Relaxed surfaces of GeSiNi6 (P4/mmm)

Miller indices refer to the conventional cell with roughly a = 3.5 Å, c = 7.0 Å. A slab's termination, or an adsorbate's site, needn't be the most stable one. Unless it was free, the lattice is the bulk crystal's, which may come from another functional.

A (112) slab (6 Ge, 36 Ni and 6 Si atoms), relaxed in r2SCAN:
48
Lattice="4.9482 0 0 0 8.5709 0 0 0 24.1349" pbc="T T F"
Ge 0 5.715 6.907
Ni 0 1.412 7.05
Ni 1.252 3.532 7.03
Ni 3.696 3.532 7.03
Ni 2.474 5.716 7.049
Si 2.474 1.424 7.051
Ni 1.235 7.901 7.069
Ni 3.713 7.901 7.069
Ni 1.232 2.107 9.022
Ni 3.717 2.107 9.022
Ni 0 4.294 9.03
Ge 2.474 4.293 9.024
Si 0 8.564 9.023
Ni 2.474 8.564 9.046
Ni 1.234 6.467 9.061
Ni 3.714 6.467 9.061
Ni 1.234 0.673 11.027
Ni 3.714 0.673 11.027
Ge 0 2.863 11.064
Ni 2.474 2.862 11.056
Ni 1.239 5.039 11.08
Ni 3.709 5.039 11.08
Ni 0 7.145 11.052
Si 2.474 7.14 11.063
Ni 0 1.425 13.079
Ge 2.474 1.424 13.071
Ni 1.24 3.614 13.108
Ni 3.708 3.614 13.108
Si 0 5.718 13.072
Ni 2.474 5.713 13.083
Ni 1.235 7.818 13.055
Ni 3.713 7.818 13.055
Ni 1.243 2.18 15.113
Ni 3.706 2.18 15.113
Ni 0 4.294 15.088
Si 2.474 4.294 15.112
Ni 1.24 6.391 15.074
Ni 3.708 6.391 15.074
Ge 0 8.564 15.111
Ni 2.474 8.563 15.104
Ni 1.222 0.755 17.105
Ni 3.726 0.755 17.105
Si 0 2.862 17.084
Ni 2.474 2.875 17.085
Ni 1.239 4.957 17.066
Ni 3.709 4.957 17.066
Ni 0 7.142 17.086
Ge 2.474 7.143 17.228

A (312) slab (10 Ge, 60 Ni and 10 Si atoms), relaxed in r2SCAN:
80
Lattice="8.5709 0 0 2.8576 9.4752 0 0 0 23.503" pbc="T T F"
Ge 4.428 8.999 7.038
Ni 2.117 2.02 7.126
Ni 3.377 6.657 7.146
Ni 6.465 1.872 7.24
Si 3.008 4.265 7.194
Ni 7.194 4.31 7.198
Ni 7.959 6.675 7.186
Ni 8.665 9.016 7.215
Ni 8.031 0.105 7.9
Ni 9.53 4.942 7.869
Ni 3.61 0.225 7.988
Ni 4.309 2.598 8.022
Ge 8.568 2.591 7.96
Ni 4.978 4.948 8.026
Ni 5.705 7.306 7.991
Si 9.968 7.328 8.08
Si 5.707 0.853 9.129
Ge 7.141 5.607 9.13
Ni 1.451 0.858 9.158
Ni 2.204 3.241 9.191
Ni 6.309 3.248 9.196
Ni 2.897 5.588 9.222
Ni 3.567 7.929 9.194
Ni 7.788 8.01 9.169
Ni 3.674 1.504 10.12
Ni 7.806 1.488 10.062
Ni 8.561 3.882 10.071
Ni 9.305 6.265 10.088
Ni 9.981 8.626 10.077
Si 4.283 3.884 10.175
Ni 5.037 6.208 10.169
Ge 5.697 8.615 10.153
Ge 1.425 2.153 11.242
Ni 5.741 2.139 11.267
Ni 6.41 4.495 11.299
Ni 2.104 4.568 11.28
Si 2.862 6.886 11.258
Ni 7.162 6.888 11.283
Ni 3.454 9.256 11.279
Ni 7.918 9.273 11.256
Ni 2.838 0.434 12.22
Si 7.137 0.436 12.245
Ni 3.589 2.826 12.204
Ni 7.895 2.753 12.223
Ni 4.259 5.182 12.236
Ni 4.939 7.523 12.247
Ni 9.403 7.541 12.224
Ge 8.574 5.168 12.26
Ni 4.962 1.114 13.334
Si 5.716 3.437 13.328
Ge 7.16 8.182 13.35
Ni 0.695 1.056 13.415
Ni 1.438 3.439 13.432
Ni 2.194 5.834 13.441
Ni 6.325 5.817 13.383
Ni 2.876 8.17 13.426
Ni 7.103 1.733 14.28
Ni 3.691 4.073 14.307
Ni 7.796 4.08 14.312
Ni 8.548 6.463 14.345
Ni 5.069 8.787 14.334
Ni 9.29 8.868 14.309
Ge 2.858 1.714 14.373
Si 4.292 6.468 14.374
Si 2.889 9.468 15.423
Ni 4.295 0.016 15.512
Ni 5.021 2.374 15.477
Ge 1.431 4.73 15.543
Ni 5.691 4.723 15.481
Ni 6.389 7.096 15.515
Ni 9.041 2.379 15.634
Ni 10.539 7.216 15.603
Ni 2.04 0.646 16.317
Ni 2.805 3.011 16.305
Si 6.991 3.056 16.309
Ni 3.534 5.449 16.263
Ni 4.192 7.781 16.288
Ni 6.622 0.665 16.357
Ni 7.882 5.301 16.377
Ge 8.429 7.798 16.465

A (113) slab (14 Ge, 84 Ni and 14 Si atoms), relaxed in r2SCAN:
112
Lattice="4.9482 0 0 0 20.4026 0 0 0 25.861" pbc="T T F"
Ge 2.474 18.894 7.062
Ni 0 18.71 7.168
Ni 1.228 0.464 7.545
Ni 3.72 0.464 7.545
Ni 1.248 10.729 7.608
Ni 3.7 10.729 7.608
Ni 0 12.732 7.806
Si 0 2.493 7.911
Ni 2.474 2.461 7.897
Si 2.474 12.697 7.857
Ni 1.222 4.503 8.304
Ni 3.726 4.503 8.304
Ni 1.272 14.721 8.255
Ni 3.677 14.721 8.255
Ni 2.474 16.924 8.517
Ge 2.474 6.619 8.554
Ge 0 16.744 8.562
Ni 0 6.598 8.722
Ni 1.251 8.69 9.069
Ni 3.698 8.69 9.069
Ni 1.234 18.974 9.201
Ni 3.714 18.974 9.201
Si 0 10.73 9.539
Ni 0 0.621 9.61
Si 2.474 0.621 9.583
Ni 2.474 10.726 9.613
Ni 1.226 12.832 9.886
Ni 3.722 12.832 9.886
Ni 1.246 2.685 9.969
Ni 3.702 2.685 9.969
Ge 2.474 15.035 10.328
Ge 0 4.826 10.413
Ni 2.474 4.824 10.417
Ni 0 14.978 10.378
Ni 1.243 6.945 10.837
Ni 3.705 6.945 10.837
Ni 1.233 17.125 10.788
Ni 3.715 17.125 10.788
Ni 0 9.003 11.182
Si 2.474 8.974 11.199
Si 0 19.204 11.285
Ni 2.474 19.192 11.266
Ni 1.231 11.07 11.63
Ni 3.717 11.07 11.63
Ni 1.243 0.873 11.672
Ni 3.705 0.873 11.672
Ni 2.474 13.226 12.018
Ni 0 3.015 12.091
Ge 2.474 3.01 12.116
Ge 0 13.197 12.058
Ni 1.242 15.349 12.507
Ni 3.706 15.349 12.507
Ni 1.234 5.149 12.568
Ni 3.714 5.149 12.568
Si 0 7.202 12.93
Ni 2.474 7.202 12.93
Ni 0 17.403 12.93
Si 2.474 17.403 12.93
Ni 1.234 9.254 13.293
Ni 3.714 9.254 13.293
Ni 1.242 19.456 13.354
Ni 3.706 19.456 13.354
Ge 2.474 11.393 13.745
Ge 0 1.206 13.803
Ni 2.474 1.177 13.843
Ni 0 11.388 13.77
Ni 1.231 3.333 14.231
Ni 3.717 3.333 14.231
Ni 1.243 13.53 14.189
Ni 3.705 13.53 14.189
Si 0 15.602 14.576
Ni 2.474 15.613 14.595
Ni 0 5.4 14.679
Si 2.474 5.429 14.662
Ni 1.243 7.458 15.024
Ni 3.705 7.458 15.024
Ni 1.233 17.68 15.073
Ni 3.715 17.68 15.073
Ge 0 9.577 15.448
Ni 2.474 9.579 15.444
Ni 0 19.828 15.483
Ge 2.474 19.77 15.533
Ni 1.246 11.718 15.892
Ni 3.702 11.718 15.892
Ni 1.226 1.571 15.975
Ni 3.722 1.571 15.975
Ni 2.474 3.677 16.248
Si 0 3.673 16.322
Ni 0 13.782 16.251
Si 2.474 13.782 16.278
Ni 1.234 15.832 16.66
Ni 3.714 15.832 16.66
Ni 1.251 5.713 16.791
Ni 3.698 5.713 16.791
Ni 0 7.805 17.139
Ge 2.474 7.784 17.307
Ni 2.474 17.882 17.344
Ge 0 18.062 17.299
Ni 1.222 9.9 17.557
Ni 3.726 9.9 17.557
Ni 1.272 20.084 17.606
Ni 3.677 20.084 17.606
Si 2.474 1.706 18.004
Si 0 11.91 17.95
Ni 2.474 11.942 17.964
Ni 0 1.671 18.055
Ni 1.248 3.674 18.253
Ni 3.7 3.674 18.253
Ni 1.228 13.939 18.316
Ni 3.72 13.939 18.316
Ni 0 16.096 18.693
Ge 2.474 15.912 18.799

A (214) slab (9 Ge, 54 Ni and 9 Si atoms), relaxed in r2SCAN with the first 32 atoms held:
72
Lattice="7.8238 0 0 3.1295 9.3889 0 0 0 23.9564" pbc="T T F"
Si 3.13 1.564 9.937
Ge 4.694 6.259 9.937
Ni 5.477 8.641 9.906
Ni 3.912 3.877 9.968
Ni 5.477 2.086 10.52
Ni 7.041 6.78 10.52
Ni 7.824 9.163 10.489
Ni 6.259 4.398 10.552
Ni 7.041 0.295 11.072
Si 7.824 2.607 11.103
Ni 8.606 4.92 11.135
Ge 9.389 7.302 11.103
Ni 1.565 0.817 11.655
Ni 2.347 3.129 11.687
Ni 3.13 5.441 11.718
Ni 3.912 7.823 11.687
Ni 3.912 1.338 12.239
Si 4.694 3.651 12.27
Ni 5.477 5.963 12.301
Ge 6.259 8.345 12.27
Ni 6.259 1.86 12.822
Ni 7.041 4.172 12.853
Ni 7.824 6.484 12.884
Ni 8.606 8.867 12.853
Ge 0 -0.001 13.436
Ni 8.606 2.381 13.405
Si 1.565 4.694 13.436
Ni 2.347 7.006 13.467
Ni 2.347 0.521 14.019
Ni 3.13 2.903 13.988
Ni 3.912 5.215 14.019
Ni 4.694 7.527 14.051
Ni 9.499 5.977 7.146
Ni 7.894 1.24 7.182
Ni 8.717 3.597 7.175
Ni 10.257 8.364 7.156
Ge 3.219 4.135 7.517
Ni 3.953 6.565 7.631
Ni 2.375 1.76 7.685
Si 4.727 8.864 7.658
Ni 3.91 0.011 8.195
Ni 4.679 2.309 8.229
Ni 5.444 4.702 8.206
Ni 6.23 7.088 8.171
Ge 7.745 5.244 8.627
Si 6.203 0.542 8.708
Ni 8.595 7.597 8.74
Ni 7.02 2.847 8.786
Ni 0.775 1.054 9.39
Ni 1.566 3.361 9.415
Ni 2.343 5.716 9.381
Ni 3.122 8.121 9.362
Ni 5.472 3.432 14.539
Ge 4.719 1.042 14.597
Si 6.279 5.723 14.602
Ni 7.024 8.049 14.57
Ni 7.844 3.917 15.208
Ni 7.074 1.582 15.253
Ni 8.645 6.267 15.251
Ni 9.413 8.538 15.292
Ni 2.34 4.47 15.719
Si 3.147 6.77 15.733
Ni 3.891 9.096 15.769
Ge 1.563 2.088 15.85
Ni 3.113 0.248 16.318
Ni 3.882 2.61 16.293
Ni 4.66 5.013 16.282
Ni 5.438 7.296 16.308
Ni 7 5.532 16.817
Si 7.674 7.858 16.766
Ni 5.428 0.747 16.872
Ge 6.123 3.188 16.876

A (213) slab (8 Ge, 48 Ni and 8 Si atoms), relaxed in r2SCAN with the first 24 atoms held:
64
Lattice="7.8238 0 0 -1.5648 8.4269 0 0 0 24.3236" pbc="T T F"
Ni 4.694 1.559 10.239
Ni 5.477 3.922 10.537
Si 4.694 8.136 10.537
Ni 6.259 6.286 10.836
Ni 7.041 1.995 10.888
Ni 0.782 0.145 11.187
Ge 0 4.358 11.187
Ni 1.565 2.43 11.538
Ni 0.782 6.722 11.486
Si 3.13 0.581 11.837
Ni 2.347 4.794 11.837
Ni 3.13 7.158 12.136
Ni 3.912 2.866 12.188
Ni 5.477 1.016 12.487
Ge 4.694 5.23 12.487
Ni 6.259 3.302 12.838
Ni 5.477 7.594 12.785
Si 0 1.452 13.136
Ni -0.782 5.666 13.136
Ni 0 8.029 13.435
Ni 0.782 3.738 13.487
Ni 2.347 1.888 13.786
Ge 1.565 6.102 13.786
Ni 3.912 0.038 14.085
Ni -0.641 7.952 7.177
Ge 1.732 1.763 7.325
Ni 0.939 6.067 7.454
Ni 2.369 4.112 7.661
Ni 1.67 8.299 7.67
Ni 3.963 2.22 8
Si 3.192 6.411 7.993
Ni 5.509 0.258 8.31
Ni 4.681 4.566 8.278
Ge 6.253 2.647 8.505
Ni 5.477 6.862 8.577
Ni -0.033 0.759 8.924
Ni -0.777 4.963 8.874
Ni 0.741 3.044 9.155
Si -0.025 7.243 9.247
Ni 2.35 1.11 9.605
Ni 1.566 5.372 9.588
Ge 3.119 3.481 9.896
Ni 2.343 7.693 9.89
Ni 3.929 5.863 10.208
Ni 3.125 4.182 14.119
Si 4.679 2.312 14.415
Ni 3.921 6.553 14.438
Ni 6.255 0.444 14.703
Ni 5.47 4.627 14.736
Ni 7.003 2.721 14.999
Ge 6.351 6.971 15.175
Ni 0.797 0.912 15.394
Ni -0.029 4.96 15.616
Si 1.608 3.181 15.743
Ni 0.813 7.382 15.706
Ni 3.122 1.315 16.018
Ni 2.345 5.486 16.037
Ni 3.875 3.587 16.322
Ge 3.076 7.805 16.472
Ni 5.419 1.742 16.613
Ni 4.766 5.901 16.644
Si 6.077 3.943 16.872
Ni 5.396 8.359 16.895
Ni -0.063 2.423 17.143

A (114) slab (8 Ge, 48 Ni and 8 Si atoms), relaxed in r2SCAN:
64
Lattice="4.9482 0 0 0 12.1208 0 0 0 25.3313" pbc="T T F"
Ni 1.226 0.217 7.215
Ni 3.722 0.217 7.215
Si 0 2.123 7.713
Ni 2.474 2.167 7.669
Ge 0 8.266 7.713
Ni 2.474 8.075 7.839
Ni 1.2 4.058 8.405
Ni 3.748 4.058 8.405
Ni 1.239 10.157 8.375
Ni 3.71 10.157 8.375
Ni 0 6.203 8.94
Ge 2.474 5.999 8.981
Si 2.474 12.11 9.138
Ni 0 12.049 9.213
Ni 1.246 1.968 9.748
Ni 3.702 1.968 9.748
Ni 1.234 8.15 9.905
Ni 3.714 8.15 9.905
Ni 2.474 4.001 10.55
Ge 0 4.078 10.507
Si 0 10.092 10.524
Ni 2.474 10.152 10.501
Ni 1.241 6.073 11.19
Ni 3.708 6.073 11.19
Ni 1.242 12.11 11.265
Ni 3.707 12.11 11.265
Ni 0 2.08 11.901
Ge 2.474 2.018 11.955
Ni 0 8.023 12.011
Si 2.474 8.074 11.983
Ni 1.238 10.036 12.609
Ni 3.71 10.036 12.609
Ni 1.236 4.106 12.722
Ni 3.712 4.106 12.722
Si 0 6.068 13.348
Ni 2.474 6.119 13.321
Ge 0 0.003 13.376
Ni 2.474 12.062 13.431
Ni 1.233 2.032 14.067
Ni 3.716 2.032 14.067
Ni 1.233 8.069 14.142
Ni 3.715 8.069 14.142
Ni 0 3.99 14.831
Si 2.474 4.05 14.807
Ni 0 10.141 14.782
Ge 2.474 10.064 14.825
Ni 1.24 5.992 15.426
Ni 3.709 5.992 15.426
Ni 1.228 0.053 15.583
Ni 3.72 0.053 15.583
Ni 2.474 2.093 16.119
Si 0 2.032 16.193
Ge 0 8.143 16.35
Ni 2.474 7.939 16.391
Ni 1.274 10.084 16.927
Ni 3.674 10.084 16.927
Ni 1.236 3.985 16.957
Ni 3.713 3.985 16.957
Ni 0 6.068 17.492
Ge 2.474 5.876 17.619
Si 2.474 12.019 17.618
Ni 0 11.975 17.662
Ni 1.248 1.804 18.117
Ni 3.7 1.804 18.117
